Relaxed point defects in Hg5SeS4 (P3m1)

Each is one defect in a periodic cell, named by the atoms that it adds and removes. Nearby atoms may have rearranged, and its site needn't be the most stable one. Unless it was free, the lattice is the bulk crystal's, which may come from another functional.

One interstitial Al atom (AlHg40S32Se8, charge +1), loosely relaxed in r2SCAN+rVV10:
81
Lattice="8.404 0 0 4.202 7.2781 0 0 0 34.3625" pbc="T T T"
Hg 2.598 3.981 0.263
S 4.474 2.487 0.891
S 8.594 2.622 0.921
S 6.547 6.158 0.891
S 10.736 6.272 1.036
Hg 7.986 2.128 3.343
Hg 5.707 5.804 3.251
Hg 4.017 2.191 3.403
Hg 9.794 5.735 3.388
S 10.342 3.451 4.16
S 6.151 3.576 4.279
S 12.322 7.133 4.3
S 8.086 7.186 4.362
Hg 0.696 0.243 6.577
Hg 2.422 3.948 6.572
Hg 4.855 0.32 6.701
Hg 6.5 4.034 6.81
S 8.517 2.57 7.415
S 4.328 2.58 7.539
S 10.794 6.168 7.647
S 6.513 6.251 7.876
Hg 8.09 1.816 9.674
Hg 9.775 5.748 9.925
Hg 4.005 2.152 10.06
Hg 5.449 5.944 10.288
S 6.195 3.576 10.642
S 10.317 3.454 10.742
S 8.12 7.15 11.017
S 8.007 0.098 11.35
Hg 6.773 3.391 12.964
Hg 10.818 4.205 12.977
Hg 4.717 0.04 13.469
S 4.176 2.466 13.902
Hg 0.739 0.8 14.004
S 6.397 6.14 13.988
S 10.745 6.047 14.523
S 8.18 2.837 14.823
Hg 3.737 2.742 16.247
Hg 6.26 5.603 16.323
Hg 9.75 5.17 16.706
Se 8.267 7.248 17.442
Hg 6.942 1.89 17.59
Se 12.337 6.924 17.903
Se 1.783 2.967 17.97
Se 5.431 3.951 18.054
Hg 9.245 6.797 19.715
Hg 7.786 4.155 19.98
Hg 2.733 4.012 20.169
Hg 0.215 0.32 20.296
S 4.277 1.973 21.107
S 10.716 6.047 21.49
S 6.27 6.076 21.872
S 9.167 2.083 22.005
Al 2.662 0.917 22.372
Hg 5.221 2.749 23.195
Hg 4.884 6.2 23.865
Hg 9.094 6.048 24.409
Hg 8.322 2.082 24.531
Se 3.49 0.93 24.674
Se 10.431 3.805 24.674
Se 6.482 4.034 24.928
Se 11.906 7.173 25.693
Hg 10.563 4.286 27.141
Hg 6.047 3.633 27.499
Hg 1.039 0.488 27.894
S 8.445 2.654 28.424
S 6.765 5.96 28.41
S 4.208 2.277 28.508
Hg 5.437 0.218 28.642
S 11.035 5.61 29.083
Hg 8.032 1.919 30.794
Hg 5.867 6.013 30.778
Hg 4.176 2.652 31.093
Hg 9.614 5.271 31.606
S 6.378 3.657 31.758
S 8.243 7.243 31.836
S 12.408 7.067 31.975
S 2 3.073 32.175
Hg 4.685 0.189 34.276
Hg 0.651 0.412 34.316
Hg 6.616 3.842 34.303

One interstitial Al atom (AlHg40S32Se8, charge +2, atomic moments summing to 0.6 μB), relaxed in r2SCAN+rVV10:
81
Lattice="8.404 0 0 4.202 7.2781 0 0 0 34.3625" pbc="T T T"
Hg 4.65 0.263 0.01
Hg 6.605 3.904 -0.001
Hg 0.573 0.475 0.071
Hg 2.609 4.083 0.187
S 4.409 2.566 0.95
S 6.525 6.236 0.915
S 8.556 2.708 0.985
S 10.735 6.341 1.053
Hg 5.728 5.838 3.283
Hg 7.828 2.113 3.352
Hg 3.768 2.174 3.392
Hg 9.842 5.755 3.377
S 10.248 3.497 4.271
S 6.044 3.581 4.281
S 12.322 7.155 4.332
S 8.104 7.183 4.367
Hg 0.702 0.37 6.594
Hg 2.635 4.083 6.574
Hg 6.774 4.068 6.649
Hg 4.874 0.307 6.679
S 4.449 2.622 7.51
S 8.656 2.649 7.519
S 10.831 6.239 7.736
S 6.593 6.278 7.735
Hg 7.872 1.885 9.71
Hg 3.661 2.067 9.79
Hg 9.885 5.635 10.028
Hg 5.64 5.866 10.07
S 6.037 3.449 10.693
S 10.244 3.362 10.941
S 8.135 7.148 10.929
S 12.236 7.176 11.114
Hg 7.034 3.447 12.854
Hg 2.765 3.684 13.211
Hg 4.681 0.198 13.316
Hg 0.524 0.557 13.475
S 6.475 6.057 13.694
S 10.754 6.019 14.152
S 4.312 2.329 14.589
S 8.464 2.678 14.595
Hg 5.987 5.241 15.818
Hg 10.172 5.277 16.394
Hg 3.217 1.773 16.802
Hg 7.22 1.866 16.997
Se 4.051 6.855 17.261
Se 5.592 3.707 17.751
Se 8.244 6.736 17.786
Se 9.937 3.29 18.044
Hg 6.58 5.066 19.689
Hg 4.597 7.204 19.832
Hg 9.651 6.899 19.859
Hg 2.636 3.93 20.331
S 4.499 2.065 21.024
S 9.408 1.847 21.507
S 11.14 6.068 21.545
S 7.22 5.777 21.905
Al 2.901 0.746 22.117
Hg 5.343 2.807 23.168
Hg 8.641 1.921 23.846
Hg 8.999 6.028 24.286
Se 3.398 0.89 24.488
Se 10.41 3.912 24.587
Hg 4.929 5.788 25.245
Se 6.334 3.677 25.297
Se 7.61 0.49 25.67
Hg 10.092 4.188 27.1
Hg 0.75 0.833 28.064
Hg 5.922 4.02 28.211
Hg 5.286 0.479 28.377
S 4.015 2.504 28.467
S 6.606 6.371 28.486
S 8.318 3.032 28.726
S 10.928 5.896 28.762
Hg 6.015 6.226 31.014
Hg 3.857 2.473 31.092
Hg 9.892 5.605 31.151
Hg 7.838 2.167 31.267
S 6.042 3.792 31.841
S 4.073 0.051 31.897
S 12.362 7.164 32.028
S 10.243 3.421 32.164

One interstitial N atom (Hg40NS32Se8, charge -3), loosely relaxed in r2SCAN+rVV10:
81
Lattice="8.404 0 0 4.202 7.2781 0 0 0 34.3625" pbc="T T T"
S 10.859 6.246 0.916
S 4.577 2.617 0.995
S 8.732 2.637 0.962
S 6.654 6.241 0.959
Hg 7.744 2.002 3.132
Hg 9.862 5.644 3.092
Hg 5.646 5.651 3.133
Hg 3.552 2.003 3.173
S 10.198 3.438 4.249
S 8.117 7.047 4.249
S 5.996 3.431 4.262
S 12.302 7.069 4.264
Hg 0.617 0.371 6.516
Hg 4.837 0.355 6.495
Hg 2.725 4.023 6.489
Hg 6.935 4.011 6.492
S 4.508 2.601 7.536
S 8.716 2.615 7.563
S 6.62 6.247 7.555
S 10.823 6.246 7.567
Hg 3.673 2.098 9.854
Hg 7.866 2.128 9.89
Hg 5.835 5.725 9.894
Hg 10.081 5.778 9.949
S 6.066 3.486 10.914
S 10.294 3.49 10.897
S 8.209 7.138 10.888
S 12.427 7.147 10.858
Hg 0.409 0.276 13.338
Hg 4.637 0.461 13.278
Hg 2.754 3.814 13.266
Hg 6.652 3.833 13.41
S 10.716 6.184 14.035
S 8.654 2.58 14.246
S 6.552 6.217 14.178
S 4.441 2.559 14.482
Hg 10.728 6.039 16.516
Hg 8.024 2.143 16.677
Hg 6.105 5.982 16.657
Se 5.888 3.463 17.405
Hg 3.23 1.895 17.736
Se 8.489 6.871 17.939
Se 10.11 3.914 18.005
Se 4.23 7.238 17.956
Hg 6.801 3.888 19.726
Hg 4.482 0.055 20.766
Hg 2.435 3.981 20.784
Hg 0.823 0.548 20.956
S 8.44 2.834 21.226
S 6.536 5.921 21.169
S 4.271 2.455 21.561
S 10.689 6.245 21.784
N 0.932 0.585 23.337
Hg 2.877 1.688 23.523
Hg 9.78 5.639 24.079
Hg 7.848 1.891 24.162
Hg 5.531 5.928 24.163
Se 5.933 3.477 25.007
Se 8.05 7.14 25.327
Se 10.202 3.417 25.379
Se 11.853 6.926 26.057
Hg 6.99 4.089 27.258
Hg 5.329 0.51 27.423
Hg 2.973 4.454 27.487
Hg 0.93 0.598 27.78
S 4.559 2.683 28.614
S 8.708 2.839 28.728
S 6.774 6.216 28.696
S 10.79 6.292 29.152
Hg 3.609 1.937 30.707
Hg 7.654 1.898 30.747
Hg 5.545 5.616 30.739
Hg 9.622 5.406 31.081
S 5.957 3.418 31.971
S 12.275 7.045 32.025
S 10.194 3.186 32.099
S 7.953 7.09 32.083
Hg 0.783 0.458 34.106
Hg 6.982 4.033 34.118
Hg 4.887 0.42 34.175
Hg 2.822 4.015 34.174

One interstitial N atom (Hg40NS32Se8, charge -1), loosely relaxed in r2SCAN+rVV10:
81
Lattice="8.404 0 0 4.202 7.2781 0 0 0 34.3625" pbc="T T T"
S 8.683 2.547 0.888
S 4.472 2.55 0.871
S 6.573 6.196 0.878
S 10.783 6.186 0.898
Hg 3.678 2.119 3.219
Hg 7.866 2.073 3.22
Hg 9.932 5.711 3.222
Hg 5.74 5.753 3.214
S 6.071 3.493 4.227
S 8.16 7.134 4.243
S 10.266 3.478 4.266
S 12.358 7.12 4.281
Hg 4.747 0.332 6.592
Hg 0.541 0.397 6.625
Hg 2.562 4.025 6.639
Hg 6.775 3.952 6.608
S 4.416 2.605 7.568
S 6.544 6.235 7.594
S 8.619 2.626 7.65
S 10.743 6.268 7.668
Hg 5.743 5.87 9.947
Hg 3.785 2.21 9.976
Hg 7.981 2.2 10.102
Hg 9.982 5.916 10.083
S 10.316 3.594 10.929
S 6.09 3.608 10.957
S 12.414 7.215 11.07
S 8.161 7.265 11.076
Hg 4.654 0.647 13.436
Hg 2.527 3.887 13.365
Hg 6.343 4.024 13.437
Hg 0.633 0.341 13.54
S 10.704 6.333 14.108
S 8.472 2.692 14.153
S 4.274 2.713 14.637
S 6.502 6.201 14.63
Hg 10.402 5.954 16.473
Hg 8.191 2.303 16.559
Hg 5.462 5.781 17.03
Se 5.87 3.32 17.682
Hg 3.086 2.046 17.939
Se 8.205 6.936 17.96
Se 8.092 0.219 18.144
Se 9.852 4.014 18.056
Hg 6.589 3.655 20.085
Hg 9.241 6.907 20.276
N 3.111 2.412 20.495
Hg 1.246 0.79 20.622
Hg 2.509 4.304 21.137
S 4.545 2.115 21.213
S 6.491 5.955 21.375
S 8.333 2.658 21.597
S 10.563 6.334 22.266
Hg 4.204 1.734 23.617
Hg 5.586 5.689 23.621
Hg 7.729 1.793 23.846
Hg 9.357 5.278 24.543
Se 1.985 2.976 24.978
Se 6.038 3.481 25.056
Se 12.23 6.857 25.141
Se 7.848 7.185 25.363
Hg 2.724 3.79 27.316
Hg 0.709 0.237 27.413
Hg 6.971 3.97 27.444
Hg 4.978 0.346 27.639
S 8.713 2.478 28.494
S 10.86 6.013 28.503
S 4.556 2.591 28.598
S 6.653 6.166 28.608
Hg 7.849 2.006 30.78
Hg 9.923 5.614 30.791
Hg 3.64 1.994 30.856
Hg 5.695 5.61 30.856
S 6.073 3.378 31.904
S 10.251 3.389 31.895
S 8.174 7.023 31.89
S 12.336 7.048 31.884
Hg 0.585 0.319 34.177
Hg 4.804 0.309 34.192
Hg 2.673 3.958 34.194
Hg 6.886 3.951 34.208

One interstitial N atom (Hg40NS32Se8, charge +1), loosely relaxed in r2SCAN+rVV10:
81
Lattice="8.404 0 0 4.202 7.2781 0 0 0 34.3625" pbc="T T T"
S 6.439 6.23 0.831
S 4.425 2.531 0.916
S 10.659 6.235 0.853
S 8.636 2.516 0.96
Hg 3.552 2.064 3.241
Hg 9.836 5.721 3.159
Hg 5.649 5.76 3.153
Hg 7.725 2.008 3.282
S 5.964 3.507 4.204
S 10.151 3.48 4.206
S 8.065 7.094 4.251
S 12.273 7.062 4.311
Hg 2.562 4.119 6.473
Hg 6.796 4.081 6.489
Hg 4.763 0.25 6.556
Hg 0.493 0.271 6.651
S 4.398 2.608 7.384
S 8.613 2.621 7.506
S 6.55 6.243 7.691
S 10.703 6.222 7.708
Hg 3.651 2.431 9.677
Hg 7.619 2.381 9.715
Hg 5.786 5.68 10.017
Hg 10.09 6.006 10.268
S 8.14 0.039 10.71
S 10.283 3.589 11.006
S 6.022 3.507 11.16
S 4.298 0.428 11.269
N 7.004 7.041 11.654
Hg 3.058 3.641 13.081
Hg 8.475 0.193 13.17
S 6.783 6.688 13.262
Hg 7.386 4.295 13.415
Hg 5.141 1 13.959
S 10.656 6.215 14.23
S 8.834 2.465 14.265
S 4.554 3.16 14.866
Hg 7.821 2.587 16.431
Hg 10.885 6.247 16.688
Hg 3.251 1.828 17.251
Se 8.311 6.751 17.632
Se 10.199 3.849 17.794
Se 0.123 0.01 18.217
Hg 5.528 5.054 18.257
Se 6.468 2.728 18.509
Hg 4.072 0.081 20.198
Hg 2.628 3.713 20.269
Hg 7.872 0.182 20.818
S 4.407 2.344 21.302
Hg 7.447 3.877 21.358
S 10.251 5.9 21.402
S 6.287 5.984 21.354
S 8.909 2.083 21.915
Hg 3.515 2.383 23.586
Hg 10.17 5.523 23.921
Hg 6.49 6.194 23.869
Hg 7.408 1.769 24.65
Se 4.343 0.133 24.898
Se 5.902 3.787 25.025
Se 4.151 6.72 25.069
Se 10.171 3.298 25.192
Hg 4.384 0.247 27.544
Hg 6.862 3.929 27.497
Hg 0.287 0.217 27.642
Hg 2.829 3.938 27.553
S 10.607 6.183 28.421
S 8.622 2.533 28.52
S 6.462 6.18 28.509
S 4.49 2.49 28.627
Hg 10.087 5.724 30.836
Hg 7.723 2.134 30.857
Hg 3.503 2.096 30.957
Hg 5.885 5.72 30.962
S 8.181 7.087 31.817
S 12.366 7.127 31.788
S 5.992 3.474 31.978
S 10.171 3.514 31.954
Hg 0.394 0.338 34.156
Hg 4.6 0.308 34.19
Hg 6.903 3.95 34.32
Hg 2.678 3.971 34.297

One interstitial N atom (Hg40NS32Se8, charge +3), relaxed in r2SCAN+rVV10:
81
Lattice="8.404 0 0 4.202 7.2781 0 0 0 34.3625" pbc="T T T"
Hg 7.969 0.29 0.198
Hg 7.358 4.175 0.411
S 6.277 6.291 0.715
Hg 3.373 3.955 0.785
S 10.436 5.94 0.787
S 8.927 2.415 0.871
S 4.792 2.136 1.341
Hg 5.896 5.609 3.11
Hg 7.963 2.404 3.299
Hg 10.504 6.177 3.43
Hg 3.309 1.782 3.839
S 0.037 0.031 4.1
S 6.047 3.5 4.326
S 10.305 3.68 4.264
S 8.274 6.838 4.345
Hg 7.009 4.097 6.635
Hg 0.144 0.186 6.685
Hg 4.579 0.377 6.717
Hg 2.72 3.887 6.704
S 8.69 2.549 7.544
S 10.655 6.182 7.552
S 6.445 6.302 7.558
S 4.5 2.578 7.749
Hg 7.82 2.333 9.872
Hg 5.851 5.619 9.875
Hg 3.463 1.991 10.045
Hg 10.42 6.036 10.118
S 8.384 0.028 10.797
S 10.275 3.642 10.951
S 8.276 7.08 10.996
S 6.039 3.504 11.064
Hg 4.633 0.664 13.244
Hg 2.872 3.813 13.206
Hg 7.064 4.239 13.249
Hg 0.226 0.155 13.313
S 10.641 6.192 14.03
S 8.707 2.581 14.17
S 6.529 6.384 14.323
S 4.524 2.681 14.579
Hg 7.655 2.51 16.326
Hg 10.952 6.124 16.446
Hg 6.265 5.608 16.663
Hg 3.375 2.009 16.854
Se 0.289 0.276 17.57
Se 8.496 7.014 17.715
Se 10.201 3.923 17.755
Se 5.984 3.428 17.976
Hg 11.859 7.139 19.778
Hg 2.995 3.641 19.939
Hg 3.99 0.308 20.223
Hg 6.798 3.833 20.483
S 6.086 6.131 21.012
N 8.073 2.141 21.19
S 10.285 6.015 21.229
S 4.354 2.458 21.515
S 9.197 2.089 22.197
Hg 6.239 5.947 23.433
Hg 11.056 6.696 23.365
Se 9.402 3.694 23.667
Hg 3.495 2.75 24.111
Se 3.934 0.149 24.589
Se 7.988 0.184 25.416
Hg 6.663 2.369 25.435
Se 5.175 4.475 25.354
Hg 7.352 6.989 26.948
S 4.663 1.854 28.073
Hg 3.302 3.811 28.155
S 10.191 5.624 28.373
Hg 7.518 0.128 28.519
S 8.936 2.019 28.664
Hg 7.455 3.92 28.762
S 6.236 5.983 28.821
Hg 5.162 1.975 30.482
Hg 1.129 1.788 31.456
Hg 9.712 5.338 31.558
S 8.178 7.185 31.657
S 2.755 3.451 31.848
Hg 5.352 5.382 31.821
S 6.604 3.339 31.947
S 12.241 7.261 31.869
Hg 4.284 0.741 33.868

One interstitial N atom (Hg40NS32Se8, charge -2, atomic moments summing to 0.7 μB), loosely relaxed in r2SCAN+rVV10:
81
Lattice="8.404 0 0 4.202 7.2781 0 0 0 34.3625" pbc="T T T"
S 8.717 2.606 0.915
S 6.619 6.246 0.918
S 10.821 6.234 0.878
S 4.541 2.616 0.961
Hg 7.796 2.029 3.145
Hg 5.695 5.679 3.149
Hg 9.914 5.676 3.114
Hg 3.591 2.027 3.196
S 6.038 3.453 4.253
S 10.233 3.464 4.257
S 8.153 7.07 4.255
S 12.34 7.092 4.262
Hg 4.825 0.343 6.536
Hg 0.612 0.365 6.547
Hg 2.715 4.011 6.532
Hg 6.925 3.997 6.523
S 4.502 2.593 7.572
S 8.709 2.607 7.601
S 6.614 6.238 7.585
S 10.821 6.241 7.601
Hg 3.686 2.109 9.9
Hg 7.883 2.127 9.935
Hg 5.843 5.746 9.931
Hg 10.086 5.779 9.979
S 6.081 3.499 10.943
S 8.23 7.15 10.944
S 12.437 7.153 10.92
S 10.318 3.505 10.962
Hg 4.66 0.487 13.312
Hg 2.797 3.832 13.307
Hg 0.461 0.308 13.371
Hg 6.652 3.835 13.42
S 10.744 6.204 14.1
S 6.565 6.21 14.239
S 8.647 2.597 14.305
S 4.453 2.564 14.546
Hg 10.693 6.029 16.562
Hg 7.944 2.097 16.673
Hg 5.995 5.951 16.671
Se 5.867 3.453 17.523
Hg 3.212 1.888 17.712
Se 10.085 3.898 18.032
Se 8.447 6.855 17.959
Se 4.205 7.252 18.034
Hg 6.782 3.842 19.845
Hg 4.499 0.109 20.675
Hg 2.489 3.965 20.693
Hg 0.855 0.551 20.946
S 8.442 2.809 21.33
S 6.541 5.924 21.259
S 4.213 2.424 21.635
S 10.749 6.274 21.625
N 0.956 0.57 23.442
Hg 2.95 1.736 23.731
Hg 9.922 5.718 23.886
Hg 7.737 1.873 24.087
Hg 5.515 5.798 24.061
Se 5.855 3.41 25.006
Se 8.08 6.99 25.234
Se 10.07 3.52 25.277
Se 11.934 6.915 25.917
Hg 6.929 4.05 27.26
Hg 5.187 0.394 27.397
Hg 2.896 4.325 27.441
Hg 0.906 0.573 27.751
S 4.535 2.635 28.501
S 6.756 6.193 28.648
S 8.696 2.82 28.667
S 10.795 6.265 28.979
Hg 3.628 2.026 30.677
Hg 7.721 1.978 30.766
Hg 5.614 5.65 30.76
Hg 9.649 5.517 31.002
S 5.997 3.445 31.941
S 10.229 3.291 31.997
S 12.3 7.076 31.951
S 8.004 7.151 32.005
Hg 0.7 0.407 34.105
Hg 2.787 3.993 34.15
Hg 6.962 4.025 34.144
Hg 4.857 0.416 34.164

One interstitial N atom (Hg40NS32Se8, atomic moments summing to 0.6 μB), loosely relaxed in r2SCAN+rVV10:
81
Lattice="8.404 0 0 4.202 7.2781 0 0 0 34.3625" pbc="T T T"
S 4.486 2.598 0.928
S 6.566 6.233 0.884
S 10.78 6.253 0.924
S 8.694 2.606 0.967
Hg 3.641 2.109 3.245
Hg 9.977 5.72 3.245
Hg 5.795 5.751 3.215
Hg 7.82 2.076 3.282
S 6.059 3.517 4.299
S 10.262 3.49 4.308
S 8.179 7.136 4.271
S 12.391 7.113 4.292
Hg 0.578 0.336 6.627
Hg 4.742 0.341 6.612
Hg 2.708 3.998 6.618
Hg 6.885 4.006 6.626
S 10.769 6.242 7.638
S 4.478 2.588 7.658
S 8.655 2.58 7.666
S 6.56 6.227 7.699
Hg 3.636 2.089 9.973
Hg 7.782 2.062 9.955
Hg 9.981 5.733 9.962
Hg 5.861 5.766 10.094
S 10.24 3.48 10.985
S 8.204 7.14 11
S 6.062 3.48 11.089
S 12.374 7.127 11.058
Hg 2.627 3.939 13.299
Hg 0.42 0.553 13.359
Hg 7.026 3.767 13.388
Hg 4.519 0.221 13.482
S 6.446 6.155 14.115
S 4.36 2.541 14.418
S 10.666 6.16 14.386
S 8.623 2.535 14.732
Hg 6.423 6.073 16.563
Hg 3.434 2.303 16.698
Hg 10.106 5.446 16.669
Hg 7.342 1.783 17.234
Se 4.238 0 17.837
Se 5.813 3.766 17.787
Se 4.115 6.762 17.807
Se 10.015 3.367 18.169
Hg 0.323 0.315 20.271
Hg 6.692 3.649 20.265
Hg 2.812 4.008 20.419
Hg 4.347 0.17 20.462
N 8.173 2.26 21.127
S 6.383 6.059 21.201
S 10.647 6.234 21.426
S 4.398 2.47 21.563
S 8.951 2.763 22.442
Hg 10.149 5.446 23.688
Hg 6.372 5.934 23.661
Hg 3.174 2.23 23.793
Hg 7.294 1.791 24.732
Se 4.226 0.004 24.81
Se 5.79 3.801 25.148
Se 4.171 6.798 25.124
Se 10.105 3.589 25.419
Hg 4.584 0.26 27.368
Hg 0.652 0.443 27.487
Hg 6.977 4.022 27.485
Hg 3.01 4.205 27.694
S 4.577 2.518 28.546
S 10.75 6.415 28.55
S 8.744 2.651 28.563
S 6.612 6.264 28.567
Hg 7.85 2.094 30.84
Hg 9.997 5.748 30.846
Hg 3.669 2.125 30.855
Hg 5.853 5.784 30.935
S 6.091 3.506 31.912
S 10.299 3.524 31.913
S 8.2 7.156 31.907
S 12.401 7.15 31.906
Hg 0.577 0.4 34.232
Hg 2.732 4.025 34.235
Hg 6.926 3.971 34.237
Hg 4.758 0.347 34.251

One interstitial Co atom (CoHg40S32Se8, charge +3, atomic moments summing to 3.4 μB), loosely relaxed in r2SCAN+rVV10:
81
Lattice="8.404 0 0 4.202 7.2781 0 0 0 34.3625" pbc="T T T"
S 6.628 6.043 0.682
S 10.751 6.224 0.791
S 4.444 2.619 0.942
S 8.732 2.491 1.099
Hg 6.159 5.016 2.759
Hg 10.241 5.313 2.927
Hg 3.502 2.099 3.166
Hg 7.8 1.743 3.397
S 8.307 7.141 4.244
S 4.292 6.8 4.291
S 6.086 3.289 4.42
S 10.181 3.445 4.428
Co 6.314 6.864 5.23
Hg 4.573 0.664 6.602
Hg 2.886 3.977 6.604
Hg 7.077 4.132 6.706
Hg 8.186 0.275 6.967
S 6.374 6.378 7.434
S 8.756 2.572 7.623
S 10.428 6.161 7.584
S 4.549 2.727 7.869
Hg 7.856 2.563 9.925
Hg 3.409 2.311 10.133
Hg 10.407 5.936 10.159
Hg 6.027 5.939 10.642
S 8.231 7.268 10.84
S 8.243 0.155 10.916
S 6.069 3.557 11.219
S 10.203 3.73 11.245
Hg 4.142 0.312 13.351
Hg 8.415 0.493 13.418
Hg 7.024 3.886 13.598
Hg 2.847 4.058 13.684
S 6.251 6.214 14.209
S 10.488 6.322 14.275
S 4.451 2.47 14.55
S 8.669 2.535 14.738
Hg 6.147 5.902 16.662
Hg 10.235 5.856 16.705
Hg 3.484 2.173 16.897
Hg 7.593 2.082 17.092
Se 10.095 3.622 18.027
Se 4.076 7.037 17.96
Se 8.265 7.15 17.955
Se 5.868 3.707 18.053
Hg 2.731 4.019 20.395
Hg 6.939 4.031 20.433
Hg 0.354 0.336 20.479
Hg 4.549 0.357 20.509
S 10.673 6.26 21.434
S 4.441 2.628 21.521
S 8.649 2.603 21.504
S 6.481 6.273 21.456
Hg 3.554 2.228 23.808
Hg 7.785 2.198 23.798
Hg 5.914 5.713 23.804
Hg 10.116 5.716 23.783
Se 12.377 7.134 24.942
Se 8.17 7.152 24.923
Se 5.99 3.499 25.129
Se 10.172 3.528 25.143
Hg 0.494 0.3 27.407
Hg 4.638 0.338 27.392
Hg 6.965 4.016 27.569
Hg 2.764 4.058 27.584
S 8.702 2.531 28.511
S 4.478 2.557 28.524
S 6.494 6.243 28.541
S 10.681 6.301 28.503
Hg 7.809 1.921 30.75
Hg 3.545 2.018 30.774
Hg 9.888 5.752 30.809
Hg 5.72 5.673 30.874
S 6.056 3.383 31.838
S 10.194 3.483 31.829
S 8.091 7.11 31.906
S 12.333 7.05 31.958
Hg 7.14 3.673 34.002
Hg 2.758 3.93 34.029
Hg 0.582 0.347 34.246
Hg 4.683 0.393 34.201

One interstitial Co atom (CoHg40S32Se8, charge +1, atomic moments summing to 2 μB), relaxed in r2SCAN+rVV10:
81
Lattice="8.404 0 0 4.202 7.2781 0 0 0 34.3625" pbc="T T T"
S 10.663 6.229 0.843
S 6.465 6.233 0.865
S 4.459 2.559 1.012
S 8.659 2.556 0.979
Hg 5.849 5.729 3.24
Hg 10.087 5.778 3.24
Hg 3.55 2.077 3.344
Hg 7.775 2.12 3.311
S 12.411 7.132 4.245
S 10.238 3.547 4.334
S 8.214 7.108 4.28
S 6.034 3.524 4.353
Hg 0.511 0.345 6.602
Hg 4.773 0.389 6.605
Hg 2.76 4.005 6.634
Hg 6.999 4.042 6.629
S 6.591 6.287 7.613
S 10.794 6.264 7.634
S 4.521 2.609 7.692
S 8.735 2.6 7.655
Hg 3.581 2.05 9.949
Hg 5.828 5.717 9.914
Hg 7.858 2.134 9.957
Hg 10.15 5.807 10.018
S 6.099 3.521 11.029
S 8.242 7.125 11.027
S 12.481 7.173 10.965
S 10.31 3.531 11.054
Hg 7.053 4.108 13.25
Hg 4.792 0.593 13.257
Hg 2.929 3.878 13.297
Hg 0.445 0.275 13.402
S 10.789 6.233 14.113
S 8.731 2.612 14.371
S 6.605 6.273 14.424
S 4.618 2.642 14.557
Hg 7.755 2.443 16.608
Hg 10.876 6.208 16.569
Hg 6.078 5.44 16.664
Hg 3.507 1.935 16.841
Se 10.316 3.798 17.639
Se 8.531 6.946 17.732
Se 0.282 0.15 17.765
Se 6.108 3.47 18.27
Hg 2.777 3.723 20.024
Hg 4.628 0.627 20.063
Hg 8.14 0.236 20.259
Hg 7.38 4.084 20.655
S 10.441 5.99 21.144
S 6.35 6.398 21.316
Co 2.152 1.401 21.638
S 4.165 2.439 21.637
S 8.529 2.2 21.882
Hg 10.762 5.579 23.512
Hg 6.506 5.547 23.592
Hg 7.221 1.725 24.638
Hg 2.915 1.763 24.674
Se 4.259 6.828 25.017
Se 8.458 6.902 24.985
Se 5.676 3.674 25.129
Se 9.85 3.786 25.166
Hg 6.812 3.97 27.544
Hg 4.365 0.212 27.601
Hg 2.629 4.002 27.562
Hg 0.14 0.199 27.652
S 4.358 2.536 28.525
S 8.566 2.535 28.515
S 6.373 6.213 28.522
S 10.561 6.231 28.563
Hg 3.552 2.146 30.906
Hg 7.759 2.152 30.897
Hg 5.915 5.767 30.991
Hg 10.125 5.78 31.039
S 8.177 7.16 31.868
S 12.394 7.163 31.855
S 6.005 3.504 31.979
S 10.205 3.502 31.989
Hg 0.348 0.313 34.278
Hg 4.557 0.344 34.275
Hg 2.705 3.934 34.336
Hg 6.907 3.955 34.32

One interstitial Co atom (CoHg40S32Se8, charge -1), relaxed in r2SCAN+rVV10:
81
Lattice="8.404 0 0 4.202 7.2781 0 0 0 34.3625" pbc="T T T"
S 4.488 2.616 0.838
S 8.686 2.602 0.834
S 6.574 6.258 0.833
S 10.789 6.254 0.836
Hg 3.729 2.144 3.191
Hg 7.922 2.122 3.185
Hg 5.818 5.788 3.191
Hg 10.022 5.77 3.183
S 6.131 3.535 4.21
S 10.311 3.52 4.212
S 8.211 7.162 4.204
S 12.419 7.165 4.249
Hg 4.767 0.307 6.577
Hg 2.649 4.029 6.572
Hg 6.882 3.981 6.589
Hg 0.501 0.334 6.651
S 4.506 2.619 7.478
S 8.696 2.613 7.649
S 10.771 6.242 7.625
S 6.589 6.251 7.612
Hg 4.056 2.344 9.931
Hg 7.851 2.263 10.014
Hg 5.952 5.66 9.972
Hg 10.236 5.874 10.147
S 4.12 0.004 10.918
S 12.53 7.209 10.858
S 2.062 3.537 10.95
S 6.178 3.576 11.22
Hg 4.649 0.645 13.223
Hg 2.904 3.734 13.262
Hg 4.204 7.261 13.365
Hg 7.36 4.248 14.111
S 10.416 6.018 14.228
S 9.076 2.149 14.737
S 6.403 6.783 14.749
S 4.55 2.603 14.788
Co 2.657 1.53 14.925
Hg 10.014 5.739 16.614
Hg 7.608 2.003 16.785
Hg 5.538 5.548 16.779
Hg 2.795 1.561 17.526
Se 5.66 3.244 18.023
Se 12.155 7.008 18.178
Se 9.848 3.64 18.285
Se 8.105 6.626 18.294
Hg 6.809 3.955 20.229
Hg 4.888 0.301 20.501
Hg 0.619 0.377 20.487
Hg 2.689 4.12 20.514
S 4.399 2.549 21.506
S 8.572 2.618 21.508
S 6.537 6.134 21.509
S 10.813 6.259 21.752
Hg 3.528 1.993 23.742
Hg 7.68 2.006 23.736
Hg 5.594 5.608 23.74
Hg 9.767 5.595 23.933
Se 12.208 7.033 25.036
Se 10.104 3.302 25.094
Se 5.895 3.385 25.074
Se 7.941 7.047 25.092
Hg 0.6 0.381 27.344
Hg 4.806 0.403 27.386
Hg 2.73 4.005 27.387
Hg 6.943 4.04 27.381
S 4.5 2.617 28.497
S 8.687 2.599 28.472
S 10.775 6.241 28.451
S 6.571 6.26 28.47
Hg 5.729 5.708 30.749
Hg 9.94 5.721 30.743
Hg 3.62 2.074 30.775
Hg 7.818 2.084 30.75
S 6.057 3.49 31.845
S 10.258 3.496 31.837
S 8.165 7.12 31.837
S 12.358 7.127 31.819
Hg 0.573 0.363 34.128
Hg 2.688 4.008 34.149
Hg 4.782 0.37 34.15
Hg 6.897 4.014 34.156
